Relaxed structures from a DFT study of these cases:
- an O vacancy with added F near the interface of amorphous HfO2 on amorphous InGaZnO4
- an O vacancy near the interface of amorphous HfO2 on amorphous InGaZnO4

They can include metastable forms and reference structures, such as a clean host or a free molecule. Learned potentials proposed many of the starting structures, and made any amorphous part.

A periodic cell (Ga20Hf40In20O159Zn20, charge +1, net moment 1 μB), relaxed in r2SCAN:
259
Lattice="11 0 0 0 11 0 0 0 26.3517" pbc="T T T"
O 7.904 1.121 0.04
O 6.054 8.432 0.1
In 1.718 9.345 0.255
O 4.349 5.745 0.429
O 5.199 0.096 0.453
Ga 0.792 4.353 0.722
O 3.438 8.3 0.661
O 10.313 5.601 0.822
Zn 5.231 2.044 1.011
In 9.592 2.108 0.973
O 0.209 7.965 1.121
O 7.629 9.829 1.511
Zn 6.956 7.493 1.582
O 7.16 5.43 1.68
In 4.848 9.582 1.828
In 1.876 1.048 1.942
In 9.68 9.559 1.889
O 0.731 10.303 1.86
O 0.694 2.824 1.965
O 1.804 5.368 1.978
Zn 7.264 0.62 2.094
O 3.644 2.162 2.197
Ga 8.975 5.517 2.212
In 3.632 6.605 2.228
O 8.767 7.472 2.278
O 6.622 2.421 2.36
Ga 0.656 6.793 2.489
O 9.212 3.668 2.648
O 9.26 0.831 2.682
O 5.354 7.755 2.783
O 3.202 10.455 2.827
Zn 2.945 3.794 2.879
Zn 6.218 4.204 2.945
O 2.002 7.837 3.122
O 4.509 4.878 3.438
O 5.84 10.857 3.404
O 10.443 5.941 3.614
Ga 1.626 9.62 3.591
Zn 4.235 0.951 3.719
In 0.087 3.852 3.803
Zn 8.17 2.441 3.889
O 10.335 9.266 3.935
O 1.227 0.6 4.11
O 7.66 5.961 4.514
In 9.112 7.585 4.524
In 10.196 0.347 4.628
O 1.986 3.987 4.565
In 5.78 7.16 4.755
Ga 6.827 10.358 4.847
O 3.66 6.77 4.939
O 6.764 3.254 5.02
O 7.286 8.63 4.979
O 8.165 0.649 5.235
O 10.182 2.611 5.187
O 3.738 1.733 5.4
O 2.077 9.403 5.441
In 3.663 4.745 5.548
Ga 7.273 4.787 5.888
In 2.039 0.594 6.104
Zn 5.431 2.139 6.083
Ga 2.996 7.963 6.12
O 5.971 0.046 6.346
O 5.64 5.566 6.31
O 9.918 7.486 6.477
O 10.974 10.703 6.511
O 4.763 8.409 6.708
Zn 0.394 8.761 6.772
Ga 10.636 3.014 6.939
Ga 7.747 0.93 7.091
O 0.094 4.73 7.387
O 8.354 4.837 7.383
O 1.834 7.392 7.412
Ga 4.881 10.078 7.471
O 1.006 1.887 7.616
O 3.296 4.426 7.581
Ga 9.773 6.049 7.569
O 6.473 2.203 7.707
Zn 5.553 6.908 7.727
O 3.154 10.676 7.711
O 9.206 2.111 7.762
Zn 1.76 5.552 8.062
O 8.466 10.551 8.089
In 10.414 0.355 8.452
O 7.223 7.178 8.665
O 0.605 9.486 8.846
In 7.82 3.406 8.925
O 5.741 10.318 9.069
Zn 2.05 2.186 9.165
In 7.594 9.094 9.237
Ga 2.396 9.902 9.239
Ga 4.206 4.435 9.263
O 4.555 6.336 9.276
O 10.303 6.59 9.319
Zn 5.529 1.31 9.413
O 3.958 2.575 9.548
O 3.667 8.787 9.951
O 6.112 4.349 10.078
O 2.44 5.282 10.117
Ga 10.935 8.245 10.053
O 7.216 1.85 10.247
O 2.222 0.368 10.296
O 10.12 0.883 10.439
O 9.151 3.843 10.509
In 6.381 6.469 10.523
Ga 3.192 7.033 10.53
O 9.308 8.937 10.607
Ga 9.719 5.566 10.747
O 1.373 2.634 10.982
Ga 4.955 9.758 11.017
O 1.432 7.778 11.05
O 6.517 8.655 11.089
In 8.3 0.429 11.263
O 5.139 0.582 11.348
Zn 0.688 0.556 11.531
In 3.436 1.724 11.557
Ga 1.748 4.3 11.639
O 8.23 6.246 11.596
Zn 6.672 3.094 11.697
O 0.051 5.088 11.932
O 4.612 6.587 11.914
O 3.521 3.796 12.15
In 9.843 3.063 12.373
In 8.605 8.262 12.52
O 0.467 9.901 12.555
O 4.197 9.268 12.672
O 7.945 1.967 12.841
Ga 4.493 5.07 12.923
Ga 1.123 8.23 12.916
O 8.288 10.325 13.028
O 10.842 1.493 13.258
O 6.125 4.155 13.276
O 10.447 7.394 13.296
Zn 5.486 8.035 13.313
O 2.775 1.016 13.402
O 2.075 6.615 13.458
Zn 7.777 5.606 13.604
O 1.292 3.873 13.666
O 7.194 7.426 13.753
Zn 10.418 10.592 13.939
O 9.412 4.469 13.96
Zn 3.41 10.281 14.027
Hf 0.25 5.644 14.095
Hf 7.641 0.693 14.524
Hf 1.472 2.067 14.477
O 4.295 5.399 14.777
O 1.767 8.735 14.78
O 4.765 8.053 15.204
Hf 2.982 7.098 15.28
O 9.117 10.743 15.427
O 0.715 0.286 15.536
Hf 5.69 4.197 15.471
O 6.096 10.937 15.51
O 7.302 5.176 15.603
O 8.355 2.271 15.654
O 10.173 5.996 15.844
O 1.653 5.636 15.872
O 3.446 10.367 15.93
O 2.877 2.343 16.041
O 0.102 2.766 15.962
Hf 9.185 4.235 16.158
Hf 10.008 1.155 16.591
Hf 5.751 9.108 16.583
Hf 1.372 9.719 16.649
O 7.511 8.323 16.818
O 10.796 8.323 17.111
Hf 3.998 0.852 17.158
O 2.447 7.908 17.176
O 5.357 4.352 17.366
Hf 0.53 6.447 17.415
Hf 1.686 3.393 17.539
O 10.831 4.398 17.604
O 8.267 4.681 17.882
O 5.141 7.533 17.906
O 10.477 10.672 17.896
O 5.688 1.575 18.009
Hf 9.006 8.893 18.091
O 2.369 10.84 18.097
O 9.274 2.075 18.247
Hf 6.704 6.158 18.196
O 4.957 10.113 18.307
O 3.305 2.417 18.516
O 2.043 5.195 18.567
O 7.94 10.555 18.609
O 0.851 2.18 18.823
Hf 3.573 8.526 19.027
O 8.08 7.291 19.116
Hf 5.152 3.292 19.189
Hf 9.799 3.876 19.282
O 10.548 6.186 19.275
Hf 9.616 0.565 19.651
O 5.776 5.367 19.707
O 1.639 7.879 19.651
Hf 6.302 0.383 19.805
Hf 2.401 0.98 19.897
O 9.915 8.938 19.975
O 6.792 2.549 20.165
O 4.497 1.33 20.43
O 8.522 4.882 20.433
Hf 1.344 5.863 20.378
O 2.938 10.004 20.494
O 0.458 0.224 20.622
O 4.251 7.642 20.627
O 9.598 2.347 20.746
O 4.139 3.889 20.84
O 0.316 4.19 20.793
Hf 9.218 6.769 20.858
O 8.081 0.283 20.977
Hf 0.699 9.165 21.045
O 5.944 9.984 21.362
O 2.172 2.155 21.534
Hf 4.642 5.767 21.64
Hf 7.587 3.602 21.745
O 0.121 7.102 21.726
O 7.868 7.867 21.836
Hf 0.248 2.422 21.974
O 2.519 6.011 21.98
O 6.487 5.236 22.28
Hf 4.14 9.29 22.257
Hf 4.119 2.413 22.375
Hf 7.888 9.815 22.387
O 2.065 8.761 22.556
O 10.044 9.586 22.561
O 3.988 0.271 22.835
O 8.916 5.614 22.791
O 6.186 2.503 22.871
O 5.049 7.445 23.058
O 8.821 2.889 23.213
O 4.125 4.353 23.244
O 0.517 0.915 23.455
Hf 1.51 7.037 23.467
O 0.438 3.529 23.586
Hf 7.228 6.756 23.55
O 8.5 0.151 24.003
O 7.21 8.822 24.085
O 3.25 2.163 24.325
Hf 9.651 4.508 24.366
Hf 10.377 10.455 24.39
Hf 7.362 2.02 24.548
O 3.957 9.312 24.48
O 6.105 0.379 24.556
O 0.069 6.094 24.574
O 2.918 6.405 24.701
Hf 4.114 0.284 24.886
O 5.874 5.918 24.881
O 0.611 8.68 24.875
Hf 1.177 2.084 25.031
Hf 3.934 4.386 25.216
O 8.494 6.421 25.185
Hf 4.564 7.468 25.321
O 8.106 3.728 25.46
O 5.491 3.129 25.773
Hf 7.244 10.074 25.788
O 10.812 0.779 25.944
O 10.649 3.319 25.925
Hf 10.136 7.327 25.864
O 9.277 9.283 25.881
O 2.185 3.73 26.014
O 2.379 0.416 26.117
Zn 6.717 4.817 26.267

A periodic cell (Ga20Hf40In20O159Zn20, charge +2), relaxed in r2SCAN:
259
Lattice="11 0 0 0 11 0 0 0 26.3517" pbc="T T T"
O 7.885 0.977 0.047
O 6.093 8.323 0.097
In 1.755 9.242 0.262
O 5.201 0.028 0.466
O 4.429 5.649 0.454
Ga 0.893 4.301 0.728
O 3.486 8.213 0.687
In 9.52 2.139 0.895
O 10.372 5.534 0.891
Zn 5.279 1.97 1.011
O 0.249 7.904 1.123
O 7.635 9.733 1.532
Zn 7.038 7.497 1.618
O 7.223 5.407 1.714
In 1.915 1.013 1.909
In 4.878 9.536 1.85
In 9.727 9.552 1.863
O 0.785 10.254 1.851
O 0.809 2.829 2.004
O 1.877 5.35 1.975
Zn 7.303 0.552 2.084
O 3.696 2.131 2.186
In 3.685 6.569 2.232
Ga 9.029 5.49 2.288
O 8.85 7.448 2.297
O 6.67 2.39 2.355
Ga 0.707 6.75 2.496
O 9.302 0.794 2.609
O 9.26 3.628 2.673
O 5.416 7.724 2.782
O 3.24 10.427 2.835
Zn 2.978 3.736 2.915
Zn 6.22 4.183 2.906
O 2.035 7.808 3.154
O 5.886 10.839 3.425
O 4.535 4.87 3.461
Ga 1.649 9.602 3.584
Zn 4.274 0.924 3.709
O 10.504 5.917 3.652
In 0.159 3.838 3.794
Zn 8.157 2.454 3.863
O 10.4 9.301 3.929
O 1.272 0.635 4.072
O 7.752 6.021 4.52
In 9.202 7.627 4.53
In 10.238 0.404 4.569
O 2.046 4.037 4.606
In 5.886 7.228 4.752
Ga 6.885 10.417 4.885
O 6.797 3.338 5.012
O 3.779 6.88 4.963
O 7.373 8.694 5.005
O 8.21 0.748 5.209
O 10.286 2.64 5.212
O 3.799 1.757 5.369
O 2.133 9.472 5.438
In 3.726 4.857 5.528
Ga 7.337 4.857 5.889
In 2.079 0.672 6.061
Zn 5.457 2.233 6.076
Ga 3.102 8.077 6.135
O 5.728 5.673 6.33
O 6.044 0.155 6.374
O 10.014 7.563 6.475
O 0.027 10.766 6.454
O 4.83 8.574 6.754
Zn 0.49 8.832 6.752
Ga 10.735 3.105 6.939
Ga 7.772 1.075 7.077
O 8.402 4.988 7.396
O 1.92 7.487 7.401
O 0.145 4.817 7.457
Ga 4.927 10.243 7.526
O 1.094 1.97 7.605
O 3.384 4.514 7.551
Ga 9.847 6.164 7.601
O 9.256 2.239 7.729
O 6.51 2.364 7.692
Zn 5.659 7.056 7.705
O 3.189 10.816 7.708
Zn 1.836 5.655 8.01
O 8.483 10.674 8.045
In 10.459 0.429 8.343
O 7.244 7.412 8.726
O 0.686 9.614 8.845
In 7.908 3.529 8.89
O 5.737 10.562 9.144
Zn 2.138 2.307 9.168
Ga 4.303 4.617 9.208
O 4.593 6.528 9.24
O 10.293 6.779 9.347
In 7.588 9.334 9.297
Ga 2.447 10.101 9.267
Zn 5.548 1.535 9.535
O 4.008 2.807 9.67
O 6.186 4.563 9.991
O 2.488 5.488 10.007
O 3.71 9.01 10.029
Ga 10.96 8.444 10.088
O 7.312 1.979 10.218
O 2.355 0.576 10.322
O 10.287 0.994 10.277
In 6.357 6.706 10.546
Ga 3.221 7.238 10.489
O 9.076 4.074 10.593
O 9.323 9.155 10.614
Ga 9.666 5.801 10.785
O 1.38 2.86 10.929
O 1.451 7.883 11.043
Ga 4.959 10.028 11.123
O 6.534 8.924 11.159
In 8.576 0.762 11.301
Ga 1.722 4.568 11.433
Zn 0.783 0.706 11.498
O 5.14 0.869 11.504
Zn 6.829 3.471 11.58
O 8.192 6.519 11.615
In 3.399 1.994 11.738
O 0.075 5.314 11.924
O 4.58 6.824 11.883
O 3.301 4.071 12.334
O 0.493 9.995 12.439
In 9.941 3.404 12.48
In 8.543 8.504 12.516
O 7.995 2.319 12.738
O 4.226 9.584 12.798
Ga 1.127 8.351 12.921
O 10.651 1.537 12.982
Ga 4.412 5.342 12.951
O 8.348 10.627 13.04
O 6.121 4.506 13.152
O 2.409 1.185 13.414
O 10.404 7.612 13.351
O 2.06 6.731 13.458
Zn 5.465 8.349 13.468
Zn 7.636 5.889 13.688
Zn 10.249 10.695 13.706
O 7.167 7.713 13.839
O 0.743 3.874 13.891
O 9.23 4.812 13.929
Zn 3.133 10.457 14.09
Hf 0.212 5.845 14.165
Hf 7.128 1.334 14.28
Hf 0.994 2.041 14.583
O 5.251 1.897 14.82
O 4.355 5.607 14.784
O 1.862 8.89 14.754
Hf 5.737 4.08 15.331
Hf 3.05 7.204 15.286
O 4.731 8.448 15.348
O 0.169 0.113 15.425
O 7.534 2.939 15.364
O 7.905 0.152 15.63
O 10.129 2.447 15.639
O 1.639 5.814 15.791
O 10.153 5.996 15.94
Hf 9.125 4.225 16.04
O 7.101 5.378 15.952
O 3.181 10.854 16.018
O 2.296 2.518 16.071
Hf 9.473 0.823 16.629
Hf 4.184 1.474 16.582
Hf 1.286 9.733 16.707
O 7.631 8.012 16.934
O 4.815 3.553 16.98
Hf 5.86 8.816 16.953
O 2.455 7.905 17.175
O 10.838 8.217 17.15
O 10.994 4.145 17.43
Hf 0.595 6.357 17.44
Hf 1.83 3.371 17.832
O 5.199 7.218 17.792
O 10.468 10.546 17.824
O 5.659 1.166 17.918
O 8.481 4.514 17.896
Hf 7.018 6.029 17.993
Hf 9.11 8.696 18.2
O 9.214 1.87 18.295
O 2.201 10.284 18.368
O 3.33 2.1 18.455
O 7.983 10.371 18.493
O 2.135 5.232 18.616
O 5.107 9.681 18.647
O 0.857 2.116 18.995
Hf 5.228 3.025 19.107
O 5.967 4.878 19.141
Hf 3.449 8.418 19.078
Hf 9.935 3.643 19.217
O 8.208 7.114 19.218
O 10.579 5.978 19.266
Hf 9.673 0.347 19.712
O 1.551 7.773 19.719
Hf 6.274 0.099 19.788
Hf 2.506 0.716 19.829
O 9.964 9.048 20.003
O 6.833 2.27 20.099
O 4.55 1.125 20.423
Hf 1.361 5.794 20.447
O 8.644 4.593 20.452
O 4.167 7.323 20.583
O 3.006 9.807 20.644
O 0.53 0.121 20.697
O 9.651 2.146 20.787
O 4.288 3.759 20.78
O 0.399 4.055 20.782
O 8.091 0.045 20.931
Hf 9.244 6.461 20.939
Hf 0.715 9.072 21.152
O 2.287 1.985 21.458
O 5.978 9.778 21.46
Hf 7.558 3.368 21.665
Hf 4.576 5.605 21.743
O 0.105 6.967 21.76
O 7.961 7.706 21.85
Hf 0.377 2.227 21.881
O 6.518 5.122 22.113
O 2.472 5.811 22.095
Hf 4.145 2.242 22.349
Hf 4.172 9.151 22.32
Hf 7.927 9.65 22.412
O 2.084 8.591 22.633
O 10.103 9.46 22.602
O 6.166 2.336 22.846
O 8.935 5.496 22.837
O 4.02 0.127 22.857
O 5.07 7.283 23.08
O 8.678 2.819 23.278
O 4.14 4.203 23.254
O 0.589 0.768 23.457
O 0.396 3.344 23.541
Hf 7.244 6.61 23.522
Hf 1.512 6.896 23.551
O 8.517 10.995 24.017
O 7.247 8.641 24.1
O 3.277 2.027 24.309
Hf 9.682 4.33 24.375
Hf 10.403 10.363 24.417
O 3.984 9.182 24.521
O 6.124 0.227 24.555
Hf 7.279 1.936 24.604
O 0.058 5.951 24.623
O 2.955 6.287 24.753
Hf 4.13 0.169 24.904
O 5.891 5.725 24.851
O 0.614 8.549 24.913
Hf 1.209 1.993 25.012
Hf 4.034 4.272 25.24
O 8.474 6.245 25.238
Hf 4.614 7.345 25.354
O 5.582 2.958 25.705
O 8.25 3.52 25.663
Hf 7.28 9.953 25.783
O 10.797 0.745 25.934
O 10.764 3.28 25.941
Hf 10.133 7.201 25.912
O 9.3 9.177 25.92
O 2.277 3.627 26.018
O 2.386 0.314 26.117
Zn 6.947 4.86 26.248

A periodic cell (Ga20Hf40In20O159Zn20), relaxed in r2SCAN:
259
Lattice="11 0 0 0 11 0 0 0 26.3517" pbc="T T T"
O 7.884 0.972 0.037
O 6.097 8.31 0.087
In 1.76 9.227 0.263
O 5.192 0.02 0.452
O 4.425 5.643 0.451
Ga 0.884 4.298 0.725
O 3.494 8.205 0.683
In 9.513 2.142 0.901
O 10.35 5.514 0.874
Zn 5.277 1.964 1.016
O 0.266 7.88 1.11
O 7.611 9.739 1.526
Zn 7.032 7.496 1.626
O 7.216 5.407 1.718
O 0.778 10.244 1.828
In 1.894 1.009 1.91
In 4.877 9.541 1.853
In 9.716 9.567 1.855
O 0.792 2.828 1.995
O 1.871 5.354 1.956
Zn 7.31 0.561 2.095
O 3.682 2.125 2.167
In 3.685 6.565 2.244
O 8.861 7.457 2.25
O 6.682 2.401 2.327
Ga 9.022 5.492 2.288
Ga 0.71 6.748 2.499
O 9.32 0.763 2.574
O 9.252 3.624 2.672
O 5.414 7.732 2.78
O 3.224 10.423 2.82
Zn 2.977 3.725 2.919
Zn 6.225 4.188 2.944
O 2.031 7.816 3.14
O 4.517 4.873 3.443
O 5.866 10.854 3.406
O 10.493 5.919 3.636
Ga 1.626 9.605 3.585
Zn 4.245 0.916 3.711
In 0.152 3.838 3.8
Zn 8.148 2.481 3.885
O 10.406 9.306 3.911
O 1.253 0.638 4.055
O 7.742 6.058 4.49
In 9.199 7.646 4.521
In 10.221 0.406 4.579
O 2.038 4.064 4.586
In 5.87 7.293 4.776
O 3.759 6.896 4.937
Ga 6.869 10.454 4.877
O 6.748 3.408 4.955
O 7.383 8.738 4.951
O 8.181 0.805 5.157
O 10.264 2.635 5.201
O 3.759 1.781 5.341
O 2.117 9.48 5.426
In 3.727 4.88 5.522
Ga 7.318 4.902 5.868
In 2.052 0.688 6.069
Zn 5.411 2.261 6.067
Ga 3.09 8.088 6.128
O 6.008 0.194 6.34
O 5.733 5.747 6.333
O 10.028 7.579 6.445
O 0.022 10.797 6.463
O 4.835 8.602 6.692
Zn 0.48 8.863 6.77
Ga 10.711 3.105 6.938
Ga 7.76 1.111 7.06
O 0.161 4.83 7.355
O 8.393 5.032 7.362
O 1.911 7.501 7.393
O 3.388 4.536 7.534
Ga 4.925 10.259 7.514
O 1.071 1.987 7.609
O 6.507 2.418 7.624
Ga 9.867 6.166 7.559
O 9.23 2.274 7.738
Zn 5.706 7.141 7.725
O 3.171 10.815 7.686
O 8.48 10.647 7.902
Zn 1.828 5.663 8.002
In 10.404 0.442 8.379
O 7.251 7.562 8.758
O 0.675 9.618 8.848
In 7.858 3.606 8.873
O 5.689 10.603 9.134
Zn 2.087 2.362 9.181
Ga 4.298 4.668 9.202
O 4.562 6.603 9.202
O 10.359 6.711 9.299
Ga 2.436 10.14 9.261
In 7.633 9.473 9.433
Zn 5.476 1.55 9.527
O 3.962 2.846 9.665
O 6.146 4.667 9.967
O 2.491 5.494 9.986
Ga 0.009 8.361 10.05
O 3.676 9.053 10.056
O 7.168 2.162 10.212
O 2.282 0.617 10.311
O 10.156 1.012 10.322
O 9.12 4.096 10.528
In 6.352 6.771 10.537
Ga 3.232 7.258 10.482
O 9.424 8.986 10.703
Ga 9.671 5.822 10.777
O 1.304 2.9 10.94
O 1.474 7.856 11.06
In 8.29 0.639 11.182
Ga 4.931 10.03 11.16
O 6.456 8.871 11.253
Zn 0.677 0.663 11.448
Ga 1.72 4.599 11.426
O 5.093 0.868 11.506
Zn 6.767 3.487 11.592
O 8.19 6.497 11.628
In 3.353 1.997 11.73
O 0.077 5.338 11.931
O 4.556 6.812 11.882
O 3.296 4.078 12.313
In 9.957 3.325 12.353
In 8.578 8.493 12.589
O 0.691 10.055 12.575
O 8.017 2.264 12.7
O 4.207 9.564 12.84
Ga 1.159 8.337 12.928
O 10.735 1.548 13.028
Ga 4.399 5.341 12.954
O 6.114 4.49 13.152
O 8.394 10.602 13.162
O 10.451 7.621 13.404
Zn 5.5 8.336 13.438
O 2.506 1.246 13.492
O 2.09 6.727 13.48
Zn 7.678 5.843 13.593
Zn 10.28 10.711 13.686
O 0.817 3.89 13.884
O 9.27 4.761 13.898
O 7.183 7.655 13.87
Zn 3.091 10.458 14.085
Hf 0.23 5.822 14.154
Hf 7.188 1.286 14.262
Hf 1.036 2.072 14.576
O 5.305 1.861 14.839
O 4.367 5.572 14.794
O 1.885 8.858 14.82
O 7.569 2.936 15.318
Hf 5.766 4.049 15.318
Hf 3.078 7.184 15.305
O 4.766 8.415 15.368
O 0.22 0.12 15.469
O 7.923 0.185 15.717
O 10.171 2.47 15.664
O 1.663 5.795 15.808
O 10.17 5.974 15.936
Hf 9.122 4.218 16.006
O 7.11 5.348 15.971
O 3.202 10.835 16.045
O 2.344 2.525 16.101
Hf 9.535 0.83 16.623
Hf 4.206 1.459 16.57
Hf 1.303 9.716 16.704
O 7.653 7.991 16.939
O 4.859 3.534 16.99
Hf 5.881 8.799 16.962
O 2.48 7.873 17.21
O 10.853 8.199 17.162
Hf 0.607 6.338 17.432
O 0.025 4.143 17.461
Hf 1.857 3.362 17.848
O 5.226 7.203 17.816
O 5.671 1.15 17.94
O 8.503 4.489 17.894
O 10.445 10.513 17.855
Hf 7.029 6.001 17.991
Hf 9.119 8.677 18.207
O 9.226 1.843 18.312
O 2.205 10.259 18.387
O 3.351 2.088 18.47
O 2.162 5.228 18.635
O 7.954 10.314 18.555
O 5.103 9.668 18.656
O 0.878 2.085 18.994
Hf 5.243 3.005 19.104
Hf 3.454 8.411 19.08
Hf 9.941 3.626 19.208
O 5.984 4.862 19.16
O 8.216 7.089 19.221
O 10.593 5.978 19.278
Hf 9.665 0.327 19.723
O 1.562 7.765 19.746
Hf 6.279 0.081 19.791
Hf 2.511 0.706 19.825
O 9.965 9.008 20.027
O 6.846 2.257 20.107
O 4.556 1.113 20.438
Hf 1.366 5.783 20.448
O 8.659 4.582 20.454
O 4.177 7.321 20.599
O 0.526 0.106 20.703
O 3.006 9.798 20.66
O 9.655 2.136 20.795
O 4.29 3.747 20.78
O 0.414 4.036 20.774
Hf 9.253 6.455 20.936
O 8.093 0.048 20.96
Hf 0.722 9.062 21.158
O 2.291 1.968 21.463
O 5.983 9.758 21.468
Hf 7.571 3.358 21.665
Hf 4.581 5.591 21.736
O 0.11 6.951 21.777
Hf 0.381 2.217 21.879
O 7.964 7.692 21.853
O 6.522 5.11 22.114
O 2.478 5.802 22.099
Hf 4.15 2.229 22.344
Hf 4.176 9.136 22.32
Hf 7.934 9.636 22.417
O 2.086 8.581 22.646
O 10.105 9.447 22.612
O 6.17 2.331 22.844
O 8.937 5.481 22.835
O 4.022 0.115 22.858
O 5.076 7.268 23.086
O 8.68 2.809 23.287
O 4.143 4.194 23.253
O 0.589 0.759 23.456
O 0.395 3.338 23.536
Hf 7.244 6.598 23.522
Hf 1.508 6.885 23.552
O 8.517 10.982 24.02
O 7.251 8.63 24.102
O 3.278 2.02 24.305
Hf 9.677 4.327 24.382
Hf 10.403 10.355 24.423
O 6.123 0.222 24.547
O 3.989 9.171 24.521
Hf 7.275 1.932 24.607
O 0.055 5.945 24.631
O 2.954 6.275 24.751
Hf 4.125 0.16 24.902
O 5.892 5.709 24.853
O 0.608 8.542 24.914
Hf 1.207 1.985 25.01
Hf 4.03 4.265 25.237
O 8.471 6.235 25.231
Hf 4.616 7.333 25.357
O 5.578 2.95 25.702
O 8.243 3.518 25.666
Hf 7.272 9.95 25.784
O 10.793 0.742 25.929
O 10.76 3.269 25.933
Hf 10.124 7.195 25.922
O 9.297 9.175 25.927
O 2.27 3.623 26.01
O 2.378 0.306 26.103
Zn 6.931 4.845 26.263
